Relaxed structures from a DFT study of gaseous SeH(OEt); name: ethoxohydridoselenium

They can include metastable forms and fragments. An ion may have rearranged or come apart. Learned potentials proposed many of the starting structures.

The neutral form of SeH(OEt) (2 C, 6 H, 1 O and 1 Se atoms, singlet), relaxed in ωB97X-D3(BJ):
10
pbc="F F F"
Se 2.005 0.618 1.635
H 2.88 0.871 0.476
C -1.308 -0.086 -0.572
C 0.067 -0.358 0.002
O 0.453 0.79 0.763
H -1.639 -0.94 -1.169
H -1.289 0.799 -1.21
H -2.03 0.08 0.23
H 0.799 -0.529 -0.799
H 0.061 -1.245 0.645

The cation of SeH(OEt) (2 C, 6 H, 1 O and 1 Se atoms, charge +1, doublet), relaxed in ωB97X-D3(BJ):
10
pbc="F F F"
Se 1.521 0.476 -1.331
H 2.987 0.334 -1.234
C -1.164 0.167 -0.118
C -0.073 -0.366 0.77
O 1.294 -0.205 0.218
H -1.224 -0.371 -1.07
H -1.061 1.241 -0.298
H -2.119 0.017 0.391
H -0.012 0.149 1.73
H -0.148 -1.441 0.942

The anion of SeH(OEt) (2 C, 6 H, 1 O and 1 Se atoms, charge -1, doublet), relaxed in ωB97X-D3(BJ):
10
pbc="F F F"
Se 2.184 -1.419 0.25
H 3.047 -0.249 0.407
C -1.255 -0.269 0.051
C -0.08 0.69 -0.183
O 0.881 0.191 -1.031
H -0.887 -1.183 0.525
H -2.024 0.181 0.695
H -1.712 -0.54 -0.907
H -0.488 1.631 -0.612
H 0.334 0.967 0.808
